Relaxed surfaces of NiMn2S4 (Imma)

Miller indices refer to the conventional cell with roughly a = 7.1 Å, b = 7.1 Å, c = 10.0 Å. A slab's termination, or an adsorbate's site, needn't be the most stable one. Unless it was free, the lattice is the bulk crystal's, which may come from another functional.

A (110) slab (8 Mn, 4 Ni and 16 S atoms, net moment 26.1 μB), relaxed in RPBE with the first 14 atoms held:
28
Lattice="7.0811 0 0 -0.0782 7.0807 0 0 0 23.1212" pbc="T T F"
S 1.761 1.987 9.63
S 1.733 5.212 9.668
S 5.317 1.916 9.846
Mn -0.016 3.564 9.757
Ni 3.525 3.564 9.757
S 5.289 5.141 9.885
Mn 1.698 0.106 11.002
S 3.707 3.541 12.119
Mn 5.303 1.782 12.247
S 6.932 3.548 12.158
Ni 5.264 5.322 12.247
S 3.674 0.016 12.336
S 6.899 0.023 12.374
Mn 1.827 3.458 13.492
S 0.255 0.03 7.01
S 3.303 0.067 7.076
S 3.205 3.535 7.273
Mn 1.733 5.33 7.344
Ni 1.75 1.779 7.358
S 0.23 3.495 7.351
Mn 5.277 7.04 8.329
Ni 0.395 6.794 14.509
S 5.146 2.056 14.645
Mn 4.285 4.252 14.628
Mn 3.598 0.238 14.744
S 1.706 1.547 14.984
S 2.127 5.276 15.03
S 5.507 6.017 15.355

A (110) slab (8 Mn, 4 Ni and 16 S atoms, net moment 26.1 μB), relaxed in RPBE with the first 20 atoms held:
28
Lattice="7.0811 0 0 -0.0782 7.0807 0 0 0 23.1212" pbc="T T F"
S 0.255 0.03 5.76
S 3.303 0.067 5.826
S 3.205 3.535 6.023
Ni 1.75 1.779 6.108
S 0.23 3.495 6.101
Mn 1.733 5.33 6.094
Mn 5.277 7.04 7.079
S 1.761 1.987 8.38
S 1.733 5.212 8.418
Mn -0.016 3.564 8.507
Ni 3.525 3.564 8.507
S 5.317 1.916 8.596
S 5.289 5.141 8.635
Mn 1.698 0.106 9.752
S 3.707 3.541 10.869
S 6.932 3.548 10.908
Mn 5.303 1.782 10.997
Ni 5.264 5.322 10.997
S 3.674 0.016 11.086
S 6.899 0.023 11.124
Mn 1.719 3.162 12.314
Ni 0.405 6.6 13.225
Mn 4.225 4.128 13.304
S 5.1 1.962 13.407
Mn 3.569 0.102 13.495
S 2.097 5.096 13.773
S 1.647 1.341 13.852
S 5.486 5.874 13.998

A (110) slab with C added as an adsorbate (1 C, 8 Mn, 4 Ni and 16 S atoms, net moment 26.1 μB), relaxed in RPBE with the first 15 atoms held:
29
Lattice="7.0811 0 0 -0.0782 7.0807 0 0 0 23.1212" pbc="T T F"
S 5.507 6.017 6.516
S 2.127 5.276 6.841
S 1.706 1.547 6.887
Mn 3.598 0.238 7.127
S 5.146 2.056 7.226
Mn 4.285 4.252 7.243
Ni 0.395 6.794 7.362
Mn 1.827 3.458 8.38
S 3.674 0.016 9.535
S 6.899 0.023 9.497
Mn 5.303 1.782 9.624
Ni 5.264 5.322 9.624
S 6.932 3.548 9.714
S 3.707 3.541 9.752
Mn 1.698 0.106 10.869
Ni 3.507 3.593 12.02
S 5.283 1.945 12.068
Mn 0 3.605 12.138
S 5.259 5.176 12.062
S 1.815 5.205 12.201
S 1.794 2.005 12.265
Mn 5.227 7.067 13.46
Ni 1.702 1.267 14.414
S 0.046 3.87 14.587
Mn 1.576 5.693 14.622
S 3.458 0.035 14.886
S 7.038 0.108 15.037
C 1.501 2.992 15.08
S 2.609 3.976 15.898

A (110) slab (8 Mn, 4 Ni and 16 S atoms, net moment 26 μB), relaxed in RPBE with the first 15 atoms held:
28
Lattice="7.0811 0 0 -0.0782 7.0807 0 0 0 23.1212" pbc="T T F"
S 5.507 6.017 6.516
S 2.127 5.276 6.841
S 1.706 1.547 6.887
Mn 3.598 0.238 7.127
S 5.146 2.056 7.226
Mn 4.285 4.252 7.243
Ni 0.395 6.794 7.362
Mn 1.827 3.458 8.38
S 3.674 0.016 9.535
S 6.899 0.023 9.497
Mn 5.303 1.782 9.624
Ni 5.264 5.322 9.624
S 6.932 3.548 9.714
S 3.707 3.541 9.752
Mn 1.698 0.106 10.869
S 5.309 1.934 12.048
S 1.76 5.179 12.031
S 1.789 2.001 12.112
Mn -0.002 3.568 12.135
S 5.308 5.171 12.082
Ni 3.537 3.59 12.2
Mn 5.373 0 13.527
Ni 1.773 1.792 14.425
Mn 1.765 5.351 14.413
S 0.273 3.507 14.491
S 3.216 3.545 14.581
S 3.321 0.094 14.726
S 0.289 0.05 14.767
